Relaxed structures: Cmce BaSiN2(010) on P63/mmc MoS2(0001)

2 cells of BaSiN2(010) on 10 of MoS2(0001), with [100] along [1-100]; the film is strained by +4.8% and −1.8% in the plane and −1.4% along its normal. The learned potential PET-MAD placed the film on the substrate, for up to three pairs of terminations. DFT then relaxed up to 6 Å on each side of the interface, with the rest of the substrate held and the rest of the film rigid, and the same atoms of each slab alone.

The interface (32 Ba, 40 Mo, 64 N, 80 S and 32 Si atoms), relaxed in r2SCAN+rVV10:
248
Lattice="0 5.4989 0 -15.8738 0 0 0 0 60.48" pbc="T T F"
S -14.288 0.918 7.662
S -11.113 0.918 7.662
S -7.938 0.918 7.662
S -4.763 0.918 7.662
S -1.589 0.918 7.662
S -12.7 3.667 7.662
S -9.525 3.667 7.662
S -6.351 3.667 7.662
S -3.176 3.667 7.662
S -0.001 3.667 7.662
Mo -12.701 1.833 9.217
Mo -9.527 1.833 9.217
Mo -6.352 1.833 9.217
Mo -3.177 1.833 9.217
Mo -0.002 1.833 9.217
Mo -14.289 4.583 9.217
Mo -11.114 4.583 9.217
Mo -7.939 4.583 9.217
Mo -4.764 4.583 9.217
Mo -1.59 4.583 9.217
S -14.289 0.918 10.773
S -11.114 0.918 10.773
S -7.939 0.918 10.773
S -4.764 0.918 10.773
S -1.589 0.918 10.773
S -12.701 3.668 10.773
S -9.526 3.668 10.773
S -6.352 3.668 10.773
S -3.177 3.668 10.773
S -0.002 3.668 10.773
S -12.699 1.833 13.823
S -9.524 1.833 13.823
S -6.349 1.833 13.823
S -3.175 1.833 13.823
S 0 1.833 13.823
S -14.287 4.582 13.823
S -11.112 4.582 13.823
S -7.937 4.582 13.823
S -4.762 4.582 13.823
S -1.587 4.582 13.823
Mo -14.287 0.916 15.378
Mo -11.112 0.916 15.378
Mo -7.937 0.916 15.378
Mo -4.762 0.916 15.378
Mo -1.587 0.916 15.378
Mo -12.699 3.666 15.378
Mo -9.524 3.666 15.378
Mo -6.349 3.666 15.378
Mo -3.175 3.666 15.378
Mo 0 3.666 15.378
S -12.699 1.833 16.934
S -9.524 1.833 16.934
S -6.349 1.833 16.934
S -3.175 1.833 16.934
S 0 1.833 16.934
S -14.287 4.582 16.934
S -11.112 4.582 16.934
S -7.937 4.582 16.934
S -4.762 4.582 16.934
S -1.587 4.582 16.934
S -14.287 0.916 20.024
S -11.112 0.916 20.024
S -7.937 0.916 20.024
S -4.762 0.916 20.024
S -1.587 0.916 20.024
S -12.699 3.666 20.024
S -9.524 3.666 20.024
S -6.349 3.666 20.024
S -3.175 3.666 20.024
S 0 3.666 20.024
Mo -12.699 1.833 21.58
Mo -9.524 1.833 21.58
Mo -6.349 1.833 21.58
Mo -3.175 1.833 21.58
Mo 0 1.833 21.58
Mo -14.287 4.582 21.58
Mo -11.112 4.582 21.58
Mo -7.937 4.582 21.58
Mo -4.762 4.582 21.58
Mo -1.587 4.582 21.58
S -14.287 0.916 23.135
S -11.112 0.916 23.135
S -7.937 0.916 23.135
S -4.762 0.916 23.135
S -1.587 0.916 23.135
S -12.699 3.666 23.135
S -9.524 3.666 23.135
S -6.349 3.666 23.135
S -3.175 3.666 23.135
S 0 3.666 23.135
S -12.706 1.826 26.201
S -9.525 1.832 26.195
S -6.352 1.834 26.194
S -3.173 1.826 26.195
S -0.001 1.821 26.201
S -14.289 4.571 26.201
S -11.117 4.576 26.196
S -7.939 4.583 26.194
S -4.765 4.581 26.195
S -1.584 4.576 26.201
Mo -11.112 0.909 27.748
Mo -4.765 0.92 27.748
Mo -9.524 3.67 27.749
Mo -3.177 3.658 27.747
Mo -14.293 0.901 27.759
Mo -7.934 0.914 27.75
Mo -1.588 0.912 27.756
Mo -15.871 3.65 27.758
Mo -12.702 3.662 27.756
Mo -6.356 3.664 27.751
S -15.872 1.821 29.319
S -12.699 1.815 29.295
S -9.524 1.84 29.289
S -6.35 1.831 29.308
S -3.184 1.83 29.312
S -14.293 4.571 29.317
S -11.108 4.579 29.313
S -7.94 4.582 29.31
S -4.763 4.589 29.289
S -1.59 4.563 29.294
Ba -9.525 0.429 32.292
Ba -1.587 0.506 32.278
Ba -4.895 3.179 32.293
Ba -12.831 3.252 32.28
N -4.626 0.442 33.022
N -12.562 0.484 33.021
N -9.796 3.192 33.022
N -1.859 3.237 33.02
N -7.223 1.806 33.265
N -15.134 1.873 33.262
N -15.161 4.623 33.256
N -7.199 4.556 33.266
Si -6.285 0.44 33.647
Si -14.223 0.489 33.642
Si -8.136 3.189 33.647
Si -0.199 3.24 33.642
Si -12.034 0.469 34.703
Si -4.095 0.454 34.703
Si -10.326 3.203 34.703
Si -2.387 3.221 34.702
N -3.238 1.836 35.23
N -11.182 4.584 35.234
N -11.177 1.834 35.27
N -3.245 4.584 35.273
N -13.697 0.469 35.358
N -5.758 0.455 35.361
N -8.663 3.204 35.361
N -0.724 3.224 35.358
Ba -8.619 0.459 35.964
Ba -0.682 0.47 35.961
Ba -13.739 3.213 35.962
Ba -5.803 3.204 35.965
Ba -12.621 0.453 37.943
Ba -4.684 0.453 37.943
Ba -9.736 3.22 37.943
Ba -1.799 3.22 37.943
N -9.765 0.46 38.591
N -1.828 0.46 38.591
N -12.592 3.213 38.592
N -4.655 3.213 38.592
N -15.148 1.839 38.72
N -7.211 1.839 38.72
N -15.147 4.588 38.714
N -7.21 4.588 38.714
Si -8.091 0.464 39.224
Si -0.154 0.464 39.224
Si -14.267 3.214 39.227
Si -6.33 3.214 39.227
Si -10.298 0.463 40.287
Si -2.361 0.463 40.287
Si -12.059 3.214 40.287
Si -4.122 3.214 40.287
N -11.18 1.837 40.797
N -3.243 1.837 40.797
N -11.177 4.587 40.796
N -3.24 4.587 40.796
N -8.624 0.464 40.92
N -0.687 0.464 40.92
N -13.732 3.214 40.922
N -5.795 3.214 40.922
Ba -13.707 0.478 41.569
Ba -5.77 0.478 41.569
Ba -8.653 3.204 41.567
Ba -0.717 3.204 41.567
Ba -9.736 0.471 43.547
Ba -1.799 0.471 43.547
Ba -12.621 3.202 43.548
Ba -4.684 3.202 43.548
N -12.592 0.464 44.197
N -4.655 0.464 44.197
N -9.765 3.209 44.195
N -1.828 3.209 44.195
N -15.147 1.839 44.319
N -7.21 1.839 44.319
N -15.148 4.589 44.324
N -7.211 4.589 44.324
Si -14.267 0.465 44.831
Si -6.33 0.465 44.831
Si -8.091 3.213 44.829
Si -0.154 3.213 44.829
Si -12.059 0.464 45.892
Si -4.122 0.464 45.892
Si -10.298 3.213 45.892
Si -2.361 3.213 45.892
N -11.177 1.837 46.401
N -3.24 1.837 46.401
N -11.18 4.587 46.402
N -3.243 4.587 46.402
N -13.732 0.465 46.526
N -5.795 0.465 46.526
N -8.624 3.214 46.524
N -0.687 3.214 46.524
Ba -8.653 0.455 47.172
Ba -0.717 0.455 47.172
Ba -13.707 3.227 47.174
Ba -5.77 3.227 47.174
Ba -12.601 0.47 49.147
Ba -4.665 0.47 49.147
Ba -9.742 3.212 49.147
Ba -1.805 3.212 49.147
N -9.738 0.472 49.796
N -1.801 0.472 49.796
N -12.604 3.224 49.795
N -4.667 3.224 49.795
N -15.127 1.833 49.909
N -7.191 1.833 49.909
N -15.154 4.581 49.905
N -7.217 4.581 49.905
Si -8.065 0.466 50.432
Si -0.128 0.466 50.432
Si -14.276 3.216 50.432
Si -6.339 3.216 50.432
Si -10.254 0.471 51.501
Si -2.317 0.471 51.501
Si -12.087 3.223 51.499
Si -4.15 3.223 51.499
N -11.171 1.846 51.942
N -3.234 1.846 51.942
N -11.171 4.596 51.946
N -3.234 4.596 51.946
N -8.587 0.469 52.126
N -0.65 0.469 52.126
N -13.755 3.221 52.127
N -5.818 3.221 52.127
Ba -13.46 0.471 52.778
Ba -5.523 0.471 52.778
Ba -8.872 3.223 52.769
Ba -0.935 3.223 52.769

The strained slab of Cmce BaSiN2(010) alone (32 Ba, 64 N and 32 Si atoms), relaxed in r2SCAN+rVV10:
128
Lattice="0 5.4989 0 -15.8738 0 0 0 0 33.6" pbc="T T F"
Ba -9.554 0.491 6.67
Ba -1.617 0.49 6.669
Ba -12.833 3.24 6.671
Ba -4.896 3.238 6.67
N -12.583 0.478 7.231
N -4.645 0.478 7.232
N -9.804 3.229 7.232
N -1.869 3.231 7.232
N -15.154 1.868 7.435
N -7.217 1.866 7.437
N -15.171 4.617 7.435
N -7.232 4.615 7.433
Si -14.251 0.487 7.865
Si -6.313 0.485 7.866
Si -8.136 3.237 7.865
Si -0.2 3.237 7.865
Si -12.062 0.457 8.929
Si -4.124 0.463 8.93
Si -10.326 3.208 8.93
Si -2.389 3.214 8.93
N -11.143 1.799 9.442
N -3.221 1.815 9.444
N -11.245 4.549 9.446
N -3.292 4.565 9.449
N -13.727 0.483 9.572
N -5.79 0.48 9.572
N -8.661 3.233 9.571
N -0.724 3.232 9.572
Ba -8.654 0.469 10.234
Ba -0.721 0.47 10.234
Ba -13.735 3.212 10.235
Ba -5.795 3.213 10.234
Ba -12.638 0.446 12.189
Ba -4.701 0.446 12.189
Ba -9.753 3.213 12.188
Ba -1.816 3.213 12.188
N -9.782 0.454 12.836
N -1.845 0.454 12.836
N -12.61 3.207 12.838
N -4.673 3.207 12.838
N -15.165 1.833 12.966
N -7.228 1.833 12.966
N -15.164 4.582 12.96
N -7.228 4.582 12.96
Si -8.108 0.457 13.47
Si -0.172 0.457 13.47
Si -14.284 3.207 13.472
Si -6.347 3.207 13.472
Si -10.316 0.457 14.533
Si -2.379 0.457 14.533
Si -12.076 3.207 14.533
Si -4.139 3.207 14.533
N -11.197 1.831 15.043
N -3.26 1.831 15.043
N -11.194 4.58 15.042
N -3.257 4.58 15.042
N -8.641 0.458 15.165
N -0.704 0.458 15.165
N -13.749 3.208 15.167
N -5.812 3.208 15.167
Ba -13.724 0.471 15.815
Ba -5.787 0.471 15.815
Ba -8.671 3.198 15.813
Ba -0.734 3.198 15.813
Ba -9.753 0.464 17.793
Ba -1.816 0.464 17.793
Ba -12.638 3.196 17.794
Ba -4.701 3.196 17.794
N -12.61 0.457 18.443
N -4.673 0.457 18.443
N -9.782 3.203 18.441
N -1.845 3.203 18.441
N -15.164 1.832 18.565
N -7.228 1.832 18.565
N -15.165 4.582 18.57
N -7.228 4.582 18.57
Si -14.284 0.458 19.077
Si -6.347 0.458 19.077
Si -8.108 3.207 19.075
Si -0.172 3.207 19.075
Si -12.076 0.458 20.138
Si -4.139 0.458 20.138
Si -10.316 3.206 20.138
Si -2.379 3.206 20.138
N -11.194 1.831 20.646
N -3.257 1.831 20.646
N -11.197 4.58 20.648
N -3.26 4.58 20.648
N -13.749 0.458 20.772
N -5.812 0.458 20.772
N -8.641 3.207 20.77
N -0.704 3.207 20.77
Ba -8.671 0.448 21.418
Ba -0.734 0.448 21.418
Ba -13.724 3.221 21.42
Ba -5.787 3.221 21.42
Ba -12.618 0.464 23.393
Ba -4.682 0.464 23.393
Ba -9.759 3.205 23.393
Ba -1.822 3.205 23.393
N -9.755 0.466 24.042
N -1.818 0.466 24.042
N -12.621 3.217 24.041
N -4.684 3.217 24.041
N -15.145 1.826 24.155
N -7.208 1.826 24.155
N -15.171 4.575 24.15
N -7.234 4.575 24.15
Si -8.082 0.459 24.678
Si -0.145 0.459 24.678
Si -14.293 3.21 24.678
Si -6.356 3.21 24.678
Si -10.271 0.465 25.747
Si -2.334 0.465 25.747
Si -12.104 3.216 25.745
Si -4.168 3.216 25.745
N -11.188 1.84 26.188
N -3.251 1.84 26.188
N -11.188 4.589 26.192
N -3.251 4.589 26.192
N -8.604 0.462 26.372
N -0.667 0.462 26.372
N -13.772 3.215 26.373
N -5.835 3.215 26.373
Ba -13.477 0.464 27.024
Ba -5.54 0.464 27.024
Ba -8.889 3.217 27.015
Ba -0.952 3.217 27.015
